Relaxed structures from a DFT study of an O vacancy near the interface of amorphous Al2O3 on amorphous InGaZnO4

They can include metastable forms and reference structures, such as a clean host or a free molecule. Learned potentials proposed many of the starting structures, and made any amorphous part.

A reaction's end (Al52Ga20H2In20O157Zn20, charge +2), relaxed in r2SCAN:
271
Lattice="11 0 0 0 11 0 0 0 25.6374" pbc="T T T"
O 7.517 9.619 0.101
O 0.582 10.008 0.126
Ga 8.402 4.073 0.421
In 9.501 9.846 0.37
In 2.608 3.98 0.49
Zn 6.846 0.347 0.557
Zn 3.537 0.599 0.636
O 5.769 7.28 0.763
O 5.714 3.285 1.149
Ga 5.695 5.359 1.107
In 3.622 7.555 1.087
O 1.44 7.772 1.182
O 3.848 5.453 1.312
In 0.083 6.209 1.315
O 9.071 5.606 1.403
O 3.393 9.828 1.466
O 9.109 2.87 1.604
O 3.074 2.215 1.654
Zn 0.021 2.906 1.672
O 0.459 0.985 1.771
Zn 1.52 9.653 1.867
H 8.416 7.697 2.111
O 1.045 4.434 2.19
O 5.871 0.352 2.265
O 8.931 10.571 2.354
Ga 5.839 2.181 2.551
H 8.52 8.281 2.575
O 6.379 5.522 2.926
Ga 10.461 0.205 3.115
O 4.296 7.807 3.136
In 4.504 9.97 3.214
Zn 8.47 5.628 3.258
Ga 2.847 2.039 3.442
Zn 8.923 2.765 3.516
O 0.458 6.597 3.556
O 0.558 9.739 3.589
O 7.207 2.061 3.772
O 4.613 2.648 3.901
O 3.093 0.304 4.037
Zn 5.013 4.624 4.02
Ga 1.266 4.889 3.982
In 7.501 10.938 4.074
In 6.136 7.337 4.225
O 6.166 9.377 4.282
O 1.618 2.952 4.442
O 9.436 4.36 4.428
O 10.112 1.382 4.476
O 3.147 5.089 4.473
Zn 3.289 6.953 4.499
Ga 0.553 8.105 4.545
O 7.967 6.722 4.995
Zn 1.878 10.402 5.119
O 2.338 8.457 5.204
O 8.798 10.001 5.463
Ga 5.588 2.326 5.566
O 6.123 4.132 5.611
Zn 10.982 3.03 5.673
O 6.485 0.785 5.85
O 0.856 4.969 5.888
O 4.876 6.844 5.962
In 8.299 4.746 6.12
O 10.736 8.18 6.164
In 2.689 3.938 6.358
In 9.75 0.54 6.485
O 3.99 2.204 6.59
In 8.641 8.156 6.59
O 0.839 10.736 6.728
O 9.454 2.669 6.879
Zn 0.239 6.394 7.02
In 3.694 8.161 7.058
O 1.287 2.554 7.232
O 3.989 10.261 7.222
Zn 2.512 0.927 7.259
Zn 5.577 5.34 7.349
O 9.343 6.2 7.438
In 6.314 10.739 7.6
O 6.97 8.714 7.718
O 1.71 7.529 7.787
Ga 0.689 9.159 7.807
O 3.934 4.445 7.937
O 7.319 4.392 7.916
O 8.4 0.362 8.111
In 8.032 2.491 8.545
Ga 4.372 2.68 8.541
O 6.017 1.808 8.575
O 10.047 9.019 8.707
In 0.235 3.058 8.979
O 3.281 1.115 9.116
Zn 8.447 5.477 9.114
O 4.148 8.306 9.11
O 5.811 6.128 9.193
Ga 3.82 10.187 9.174
O 1.87 9.722 9.288
O 10.914 1.076 9.52
O 9.385 3.76 9.656
Zn 2.171 7.677 9.747
In 6.276 8.132 9.654
O 5.679 10.351 9.7
O 1.748 3.922 10.029
In 9.333 10.862 9.974
Zn 1.582 0.411 10.17
Ga 9.932 7.887 10.237
O 4.536 3.411 10.332
Ga 4.669 5.283 10.35
O 8.249 7.059 10.253
Zn 6.079 1.175 10.512
O 0.426 6.897 10.458
O 8.031 1.447 10.569
O 3.176 6.4 10.803
Ga 2.911 2.98 11.201
O 9.731 9.368 11.375
In 1.263 5.334 11.643
O 2.14 1.398 11.674
In 9.13 2.784 11.765
O 3.369 9.352 11.792
O 5.45 5.92 11.992
Zn 7.524 6.275 12.025
Ga 4.242 7.505 11.978
O 5.897 8.493 11.957
O 5.213 1.204 12.207
O 10.927 3.685 12.177
O 8.14 4.529 12.407
Zn 4.967 10.315 12.441
O 2.883 4.201 12.541
O 10.134 1.076 12.795
Ga 0.954 1.29 13.066
O 8.32 7.739 13.247
Ga 9.815 8.941 13.188
Ga 2.293 9.101 13.306
O 0.569 8.251 13.424
Zn 4.376 4.889 13.452
O 3.272 7.345 13.503
Ga 5.949 2.022 13.654
O 7.814 2.178 13.744
O 0.65 5.571 13.704
Ga 6.714 8.446 13.778
Al 0.007 3.975 13.932
O 1.574 10.765 13.871
O 5.894 3.822 13.994
O 6.266 10.202 14.047
Al 7.759 4.058 14.068
O 1.001 2.585 14.344
Al 0.688 6.978 14.682
O 9.535 9.915 14.696
In 9.328 1.036 14.811
O 9.474 3.832 14.847
O 7.484 5.58 15.038
O 3.2 9.265 15.052
O 5.758 7.618 15.218
O 5.328 1.452 15.345
O 4.165 5.71 15.335
Al 3.699 7.532 15.315
Al 2.032 10.471 15.591
O 10.264 7.233 15.659
Al 6.197 10.938 15.654
O 3.103 3.421 15.827
Al 5.856 5.711 15.843
O 2.029 6.798 15.77
Al 8.69 6.489 16.022
Al 1.438 2.542 16.095
Al 2.517 5.071 16.105
O 7.826 0.332 16.21
Al 9.897 8.965 16.215
O 2.308 1.023 16.277
O 0.724 4.271 16.345
O 8.209 8.218 16.342
O 0.6 9.65 16.302
Al 4.633 2.772 16.392
O 10.566 1.876 16.466
Al 9.857 3.584 16.678
O 5.779 4.108 16.76
O 5.588 9.758 16.795
Al 6.556 8.22 16.934
O 8.098 2.819 17.229
O 8.944 5.154 17.196
O 4.006 7.692 17.289
O 6.646 6.396 17.39
Al 7.304 4.333 17.622
O 2.823 10.201 17.694
Al 7.912 1.169 17.758
O 4.364 1.958 17.927
O 2.623 5.229 17.877
Al 4.264 9.325 17.857
Al 1.093 9.602 17.994
Al 2.706 1.078 18.119
O 1.575 2.546 18.078
Al 2.772 6.904 18.313
O 10.153 9.068 18.293
O 10.319 3.493 18.525
Al 1.146 4.32 18.469
Al 10.914 1.776 18.616
O 1.409 7.987 18.555
O 6.527 0.534 18.659
O 9.35 0.788 18.702
O 6.796 8.516 18.722
O 0.904 0.182 18.779
O 0.128 5.765 18.795
Al 7.238 6.791 19.15
Al 9.486 5.06 19.19
Al 10.732 7.438 19.194
O 7.506 4.757 19.336
O 8.978 6.865 19.342
Al 5.186 1.538 19.479
Al 9.476 10.235 19.501
O 4.605 9.347 19.647
Al 6.432 9.982 19.799
O 3.371 0.915 19.876
O 3.46 6.777 19.948
O 1.817 4.243 20.279
O 5.987 6.386 20.368
O 0.436 1.843 20.459
O 6.102 2.794 20.488
O 8.064 10.188 20.512
Al 1.021 0.152 20.627
Al 4.896 7.763 20.74
Al 6.221 4.622 20.806
O 10.563 10.15 20.841
O 5.602 0.361 20.888
O 9.799 4.763 20.935
O 0.197 7.471 20.929
O 2.156 9.75 20.87
Al 3.821 10.515 20.912
Al 2.969 5.413 20.959
Al 1.232 3.029 21.419
O 6.258 8.78 21.466
O 4.396 4.542 21.583
Al 1.825 8.053 21.685
Al 0.086 5.821 21.766
Al 6.666 1.663 21.883
O 3.679 8.149 22.03
O 1.868 6.184 22.115
Al 7.629 9.643 22.136
O 7.266 4.861 22.344
O 2.63 2.441 22.434
O 8.353 2.363 22.419
Al 8.972 4.199 22.409
O 0.868 0.319 22.563
Al 10.774 9.876 22.552
O 0.326 3.906 22.654
O 3.839 10.923 22.72
Al 4.113 3.349 22.869
O 6.967 0.083 23.011
O 9.161 9.125 22.989
O 5.606 2.421 23.119
O 9.881 5.991 23.12
Al 2.405 0.827 23.207
O 0.865 8.645 23.211
Al 6.678 5.789 23.741
O 5.097 6.39 23.716
Al 4.183 7.835 23.656
Al 5.315 10.792 23.701
Al 9.35 7.487 23.819
Al 8.74 1.893 24.111
O 7.636 7.247 24.186
O 5.337 9.1 24.247
O 9.344 3.687 24.379
Al 0.145 4.07 24.371
O 4.054 3.526 24.64
O 9.887 0.696 24.764
O 2.87 7.981 24.781
O 2.22 0.745 24.895
Al 5.648 2.622 25.011
Al 1.121 8.367 25.007
O 5.14 0.812 25.165
O 7.401 2.033 25.233
O 1.005 5.308 25.25
Al 6.569 8.256 25.208
O 6.856 4.811 25.256
O 10.272 7.859 25.289
O 0.699 2.735 25.404
Al 0.578 0.894 25.536

A reaction's end (Al52Ga20H2In20O157Zn20, charge +2), relaxed in r2SCAN:
271
Lattice="11 0 0 0 11 0 0 0 25.6374" pbc="T T T"
O 0.452 9.932 0.01
O 7.418 9.61 0.092
H 9.479 7.16 0.266
Ga 8.473 4.262 0.389
In 9.374 9.967 0.357
In 2.627 3.879 0.503
Zn 6.69 0.286 0.665
Zn 3.499 0.516 0.737
O 5.723 7.237 0.702
O 5.573 3.256 1.117
Ga 5.625 5.321 1.111
In 3.618 7.578 1.081
O 1.326 7.756 1.063
O 3.768 5.451 1.265
O 9.169 5.854 1.252
In 0.284 6.042 1.47
O 9.13 3.084 1.589
O 3.277 9.767 1.596
O 0.321 0.876 1.671
O 2.969 2.143 1.713
Zn 0.02 2.81 1.653
Zn 1.384 9.652 1.812
O 5.652 0.319 2.337
O 1.075 4.288 2.289
O 8.787 10.596 2.308
Ga 5.765 2.174 2.544
O 6.361 5.507 2.878
H 9.463 7.705 3.018
Ga 10.327 0.197 3.088
O 4.24 7.672 3.111
Zn 8.384 5.825 3.156
Ga 2.822 2.02 3.529
Zn 8.891 2.877 3.531
O 0.397 9.683 3.497
In 4.206 9.863 3.51
O 7.234 2.016 3.621
O 0.913 6.644 3.576
O 4.588 2.673 3.921
Ga 10.636 7.995 4.022
In 7.322 10.906 4.018
Zn 4.979 4.681 4.075
Ga 1.333 4.799 4.084
O 2.85 0.325 4.165
O 9.403 4.558 4.27
Zn 2.786 7.093 4.251
In 5.977 7.307 4.321
O 10.128 1.446 4.393
O 6.002 9.366 4.398
O 1.656 2.965 4.57
O 3.172 5.2 4.606
O 7.879 6.792 4.983
O 2.877 8.783 5.128
Zn 1.559 10.181 5.081
O 8.748 10.031 5.338
Ga 5.59 2.386 5.586
O 6.187 4.143 5.557
O 6.522 0.863 5.843
Zn 0.08 3.007 5.824
O 10.658 8.145 5.817
In 8.321 4.822 6.038
O 0.837 4.968 5.952
O 5.024 6.814 6.146
In 9.66 0.584 6.36
In 2.738 4.071 6.494
In 8.624 8.205 6.547
O 4.023 2.313 6.634
O 9.388 2.724 6.726
O 0.77 10.801 6.745
Zn 0.255 6.569 6.843
In 3.826 8.29 6.948
Zn 2.603 0.957 7.197
O 1.358 2.608 7.342
O 4.097 10.403 7.29
Zn 5.657 5.429 7.415
O 9.364 6.291 7.378
O 1.709 7.716 7.649
In 6.328 10.824 7.616
O 7.032 8.819 7.755
O 7.373 4.455 7.869
Ga 0.777 9.338 7.926
O 8.45 0.428 8.077
O 4.022 4.509 8.063
In 8.081 2.557 8.496
O 6.066 1.861 8.591
Ga 4.408 2.714 8.602
O 10.103 9.066 8.683
O 4.181 8.34 9.045
O 3.314 1.179 9.147
In 0.323 3.102 9.103
Zn 8.503 5.547 9.053
Ga 3.872 10.233 9.201
O 5.935 6.161 9.288
O 1.943 9.793 9.354
O 10.959 1.132 9.638
O 9.431 3.803 9.609
Zn 2.266 7.639 9.615
In 6.313 8.187 9.659
O 5.711 10.392 9.757
In 9.366 10.893 9.942
O 1.859 3.976 10.079
Zn 1.659 0.491 10.214
O 8.335 7.089 10.248
Ga 10.009 7.916 10.211
O 4.62 3.425 10.411
Ga 4.735 5.3 10.365
O 0.519 6.938 10.41
Zn 6.125 1.235 10.533
O 8.072 1.48 10.542
O 3.24 6.428 10.779
Ga 2.988 3.017 11.273
O 9.775 9.396 11.352
O 2.207 1.442 11.742
In 9.153 2.802 11.742
In 1.327 5.398 11.656
O 3.402 9.371 11.811
O 5.481 5.946 12.034
Zn 7.563 6.286 11.986
Ga 4.267 7.529 11.981
O 5.925 8.51 11.95
O 10.95 3.719 12.126
O 5.237 1.226 12.219
O 8.149 4.531 12.398
Zn 5.006 10.335 12.42
O 2.899 4.249 12.597
O 10.148 1.117 12.808
Ga 0.968 1.307 13.083
O 8.335 7.742 13.235
Ga 9.822 8.95 13.16
Ga 2.3 9.111 13.3
O 0.573 8.259 13.421
Zn 4.415 4.931 13.457
O 3.271 7.346 13.494
Ga 5.955 2.035 13.674
O 0.637 5.588 13.696
O 7.818 2.187 13.756
Ga 6.727 8.442 13.771
Al 10.996 3.989 13.883
O 1.558 10.765 13.875
O 5.904 3.833 14.016
O 6.274 10.197 14.049
Al 7.767 4.067 14.061
O 0.997 2.621 14.343
Al 0.679 6.989 14.681
O 9.519 9.915 14.672
In 9.319 1.034 14.804
O 9.485 3.861 14.835
O 7.481 5.581 15.04
O 3.177 9.257 15.061
O 5.75 7.613 15.208
O 4.155 5.709 15.347
Al 3.688 7.526 15.307
O 5.324 1.449 15.356
Al 2.007 10.464 15.595
O 10.254 7.234 15.66
Al 6.191 10.93 15.651
O 3.086 3.414 15.84
Al 5.849 5.695 15.836
O 2.017 6.792 15.77
Al 8.684 6.483 16.021
Al 1.417 2.544 16.095
Al 2.512 5.067 16.107
O 7.823 0.314 16.21
Al 9.868 8.967 16.19
O 2.28 1.02 16.274
O 8.191 8.213 16.335
O 0.564 9.652 16.301
Al 4.614 2.762 16.399
O 0.714 4.271 16.393
O 10.55 1.877 16.451
Al 9.848 3.585 16.668
O 5.758 4.098 16.768
O 5.567 9.752 16.787
Al 6.533 8.208 16.918
O 8.083 2.814 17.206
O 8.929 5.149 17.199
O 3.986 7.685 17.282
O 6.629 6.385 17.384
Al 7.29 4.323 17.612
Al 7.895 1.167 17.747
O 2.784 10.192 17.684
Al 4.23 9.323 17.831
O 4.329 1.945 17.93
O 2.61 5.223 17.881
Al 1.052 9.591 17.992
Al 2.672 1.067 18.116
O 1.546 2.53 18.09
Al 2.744 6.901 18.297
O 10.126 9.058 18.303
Al 1.117 4.315 18.443
O 10.289 3.479 18.526
O 6.501 0.534 18.64
Al 10.89 1.771 18.627
O 1.378 7.976 18.552
O 9.327 0.789 18.701
O 6.768 8.503 18.707
O 0.869 0.169 18.786
O 0.099 5.752 18.806
Al 7.207 6.779 19.139
Al 9.458 5.04 19.194
Al 10.697 7.425 19.191
O 7.478 4.734 19.331
O 8.945 6.846 19.354
Al 5.154 1.522 19.469
Al 9.452 10.234 19.497
O 4.566 9.337 19.622
Al 6.398 9.973 19.762
O 3.325 0.894 19.877
O 3.423 6.77 19.937
O 1.786 4.23 20.271
O 5.948 6.366 20.348
O 0.405 1.825 20.48
O 6.068 2.772 20.483
O 8.025 10.19 20.486
Al 0.998 0.139 20.63
Al 4.859 7.751 20.706
Al 6.181 4.602 20.784
O 10.53 10.151 20.848
O 5.566 0.34 20.865
O 9.763 4.723 20.941
Al 2.941 5.397 20.941
O 0.159 7.447 20.928
O 2.114 9.725 20.879
Al 3.789 10.492 20.902
Al 1.218 3.016 21.416
O 6.221 8.762 21.43
O 4.359 4.507 21.557
Al 1.788 8.02 21.657
Al 0.065 5.779 21.763
Al 6.62 1.639 21.875
O 3.645 8.137 22.006
O 1.848 6.176 22.105
Al 7.564 9.653 22.099
O 7.207 4.838 22.336
O 2.597 2.403 22.438
O 8.293 2.354 22.433
Al 8.905 4.177 22.399
O 0.849 0.28 22.597
Al 10.733 9.869 22.554
O 0.349 3.934 22.652
O 3.81 10.896 22.706
Al 4.081 3.32 22.851
O 9.098 9.143 22.943
O 6.912 0.067 22.993
O 5.56 2.377 23.118
O 9.833 5.995 23.094
Al 2.392 0.796 23.23
O 0.756 8.567 23.226
Al 4.162 7.796 23.618
Al 6.595 5.749 23.731
O 5 6.31 23.685
Al 9.219 7.498 23.66
Al 5.273 10.764 23.702
Al 8.648 1.899 24.138
O 7.529 7.241 24.081
O 5.305 9.062 24.197
O 9.319 3.687 24.355
Al 0.14 4.019 24.367
O 4.015 3.476 24.619
O 9.828 0.701 24.718
O 2.881 8.019 24.766
O 2.209 0.646 24.923
Al 5.586 2.54 25.017
Al 1.166 8.379 24.967
O 5.048 0.75 25.177
Al 6.519 8.237 25.178
O 7.317 1.939 25.259
O 6.862 4.838 25.28
O 0.988 5.232 25.291
O 9.902 7.848 25.299
O 0.69 2.669 25.365
Al 0.534 0.839 25.463

A reaction's end (Al52Ga20H2In20O157Zn20, charge +2), relaxed in r2SCAN:
271
Lattice="11 0 0 0 11 0 0 0 25.6374" pbc="T T T"
O 7.524 9.612 0.105
O 0.585 10.009 0.158
In 9.503 9.852 0.402
In 2.612 3.972 0.509
Ga 8.402 4.104 0.468
Zn 6.833 0.332 0.556
Zn 3.538 0.583 0.639
O 5.767 7.285 0.761
Ga 5.698 5.365 1.117
In 3.628 7.557 1.09
O 5.721 3.286 1.159
O 1.451 7.768 1.18
O 3.851 5.455 1.321
In 0.1 6.207 1.307
O 9.086 5.628 1.436
O 3.394 9.816 1.476
O 9.097 2.886 1.644
O 3.09 2.2 1.658
Zn 0.011 2.903 1.709
O 0.458 0.986 1.81
Zn 1.524 9.641 1.892
H 8.395 7.706 2.135
O 1.053 4.435 2.188
O 5.864 0.348 2.261
O 8.937 10.566 2.389
Ga 5.836 2.171 2.553
H 8.496 8.296 2.592
O 6.394 5.529 2.933
O 4.315 7.806 3.142
Ga 10.465 0.203 3.156
In 4.52 9.965 3.219
Zn 8.5 5.641 3.29
Ga 2.857 2.026 3.445
Zn 8.903 2.759 3.55
O 0.462 6.589 3.557
O 0.562 9.73 3.607
O 7.189 2.049 3.795
O 4.617 2.649 3.906
O 3.105 0.294 4.047
Zn 5.028 4.623 4.02
Ga 1.28 4.887 3.982
In 7.523 10.934 4.122
In 6.154 7.338 4.242
O 6.181 9.38 4.295
O 1.619 2.947 4.422
O 10.096 1.379 4.518
O 9.435 4.344 4.467
O 3.159 5.084 4.473
Zn 3.309 6.948 4.505
Ga 0.562 8.09 4.555
O 7.988 6.73 5.015
Zn 1.891 10.386 5.125
O 2.348 8.443 5.209
O 8.824 10.005 5.51
Ga 5.617 2.327 5.561
O 6.137 4.139 5.615
Zn 10.995 3.01 5.66
O 6.51 0.789 5.883
O 0.867 4.954 5.889
O 4.886 6.838 5.968
In 8.301 4.779 6.141
O 10.749 8.155 6.172
In 2.707 3.925 6.349
In 9.783 0.528 6.559
O 4.021 2.2 6.587
In 8.665 8.169 6.641
O 0.858 10.712 6.734
O 9.545 2.658 6.981
Zn 0.252 6.373 7.029
In 3.704 8.148 7.072
Zn 2.556 0.901 7.239
O 1.331 2.522 7.203
O 3.998 10.247 7.239
Zn 5.578 5.328 7.355
O 9.354 6.196 7.468
In 6.311 10.736 7.627
O 6.962 8.706 7.728
O 1.723 7.509 7.791
Ga 0.698 9.138 7.812
O 3.931 4.439 7.941
O 7.329 4.382 7.925
O 8.385 0.356 8.149
Ga 4.366 2.671 8.544
O 6.012 1.808 8.6
In 8.026 2.488 8.576
O 10.038 9.005 8.686
In 0.199 3.043 8.897
O 3.285 1.099 9.109
Zn 8.45 5.465 9.14
O 4.153 8.29 9.123
O 5.809 6.113 9.196
Ga 3.817 10.167 9.204
O 1.867 9.7 9.294
O 10.897 1.052 9.443
O 9.388 3.765 9.69
In 6.276 8.119 9.661
O 5.676 10.344 9.724
Zn 2.157 7.654 9.755
O 1.679 3.908 10.017
In 9.319 10.888 10.024
Zn 1.566 0.421 10.114
Ga 9.919 7.887 10.222
O 4.499 3.408 10.335
Ga 4.651 5.277 10.344
O 8.235 7.06 10.257
O 0.403 6.886 10.448
Zn 6.068 1.18 10.529
O 8.018 1.474 10.594
O 3.158 6.383 10.806
Ga 2.863 2.988 11.185
O 9.714 9.36 11.367
O 2.115 1.39 11.631
In 1.195 5.304 11.642
In 9.144 2.812 11.783
O 3.379 9.345 11.769
O 5.433 5.909 11.991
Zn 7.512 6.286 12.033
Ga 4.234 7.492 11.971
O 5.898 8.476 11.968
O 5.192 1.199 12.215
O 10.938 3.651 12.277
O 8.123 4.542 12.408
Zn 4.972 10.306 12.435
O 2.844 4.192 12.543
O 10.102 1.025 12.742
Ga 0.918 1.28 13.008
Ga 9.809 8.959 13.186
O 8.322 7.746 13.261
Ga 2.296 9.105 13.283
Zn 4.353 4.872 13.437
O 0.562 8.277 13.415
O 3.263 7.358 13.498
Ga 5.934 2.022 13.652
O 7.797 2.176 13.725
O 0.606 5.608 13.677
Ga 6.711 8.448 13.782
O 1.582 10.769 13.827
O 5.88 3.824 14.003
O 6.265 10.204 14.05
Al 0.064 3.989 14.068
Al 7.748 4.056 14.064
O 0.977 2.492 14.342
Al 0.682 7.002 14.667
O 9.532 9.939 14.695
In 9.326 1.062 14.789
O 9.441 3.787 14.85
O 7.484 5.583 15.038
O 3.198 9.275 15.047
O 5.753 7.615 15.221
O 5.324 1.455 15.349
O 4.15 5.712 15.324
Al 3.687 7.538 15.308
Al 2.023 10.491 15.543
O 10.267 7.26 15.661
Al 6.198 10.944 15.654
O 3.102 3.421 15.813
Al 5.845 5.713 15.827
O 2.019 6.808 15.76
Al 8.691 6.51 16.006
Al 1.449 2.533 16.072
O 0.693 4.273 16.092
Al 2.488 5.069 16.072
O 7.825 0.362 16.203
Al 9.896 8.991 16.212
O 2.316 1.017 16.281
O 8.204 8.234 16.337
O 0.607 9.675 16.285
Al 4.634 2.781 16.388
O 10.565 1.883 16.501
Al 9.84 3.591 16.665
O 5.775 4.119 16.759
O 5.591 9.759 16.793
Al 6.552 8.219 16.929
O 8.1 2.851 17.249
O 8.962 5.179 17.187
O 3.999 7.689 17.286
O 6.65 6.392 17.388
Al 7.301 4.373 17.614
O 2.843 10.218 17.724
Al 7.905 1.192 17.753
O 4.366 1.98 17.932
O 2.559 5.221 17.852
Al 4.268 9.322 17.857
O 1.581 2.59 18.041
Al 1.116 9.632 17.971
Al 2.712 1.094 18.115
Al 2.754 6.898 18.294
O 10.152 9.104 18.274
O 10.357 3.537 18.5
O 1.408 8.007 18.524
Al 10.909 1.789 18.561
Al 1.17 4.313 18.597
O 6.524 0.549 18.655
O 9.341 0.817 18.701
O 6.78 8.516 18.719
O 0.911 0.211 18.754
O 0.161 5.79 18.843
Al 7.24 6.8 19.149
Al 9.494 5.092 19.166
Al 10.733 7.484 19.154
O 7.529 4.781 19.334
O 8.988 6.894 19.311
Al 5.193 1.561 19.481
Al 9.473 10.263 19.493
O 4.601 9.354 19.652
Al 6.425 9.991 19.794
O 3.361 0.951 19.883
O 3.454 6.759 19.93
O 1.832 4.216 20.332
O 0.434 1.87 20.419
O 5.996 6.39 20.377
O 6.12 2.81 20.499
O 8.059 10.185 20.5
Al 1.026 0.186 20.606
Al 4.893 7.764 20.733
Al 6.258 4.633 20.828
O 10.559 10.203 20.831
O 5.598 0.377 20.881
O 9.828 4.812 20.912
O 0.176 7.588 20.898
O 2.16 9.774 20.863
Al 3.823 10.547 20.901
Al 2.964 5.423 20.983
Al 1.175 3.017 21.465
O 6.249 8.788 21.466
O 4.395 4.561 21.609
Al 0.019 5.969 21.692
Al 1.822 8.101 21.682
Al 6.678 1.676 21.9
O 3.665 8.117 22.029
O 1.795 6.197 22.076
Al 7.626 9.649 22.13
O 7.329 4.852 22.349
O 8.375 2.355 22.448
Al 9.076 4.163 22.41
O 0.87 0.354 22.544
O 2.599 2.481 22.48
Al 10.771 9.911 22.54
O 0.127 3.727 22.694
O 3.832 10.938 22.714
Al 4.112 3.362 22.887
O 6.955 0.084 23.001
O 9.164 9.142 22.979
O 5.606 2.432 23.126
O 9.909 6.032 23.101
Al 2.399 0.843 23.217
O 0.87 8.684 23.21
Al 6.716 5.777 23.741
O 5.133 6.393 23.708
Al 4.194 7.823 23.655
Al 5.308 10.791 23.695
Al 9.36 7.511 23.823
Al 8.75 1.91 24.151
O 7.653 7.248 24.191
O 5.339 9.099 24.241
Al 0.13 4.029 24.406
O 9.328 3.702 24.459
O 4.06 3.529 24.658
O 9.894 0.701 24.796
O 2.873 7.971 24.773
O 2.214 0.728 24.902
Al 5.649 2.615 25.022
Al 1.129 8.383 25.009
O 5.129 0.807 25.159
O 7.39 2.009 25.246
O 1.009 5.287 25.234
Al 6.573 8.252 25.203
O 6.864 4.824 25.278
O 10.285 7.871 25.29
O 0.709 2.723 25.451
Al 0.583 0.889 25.573
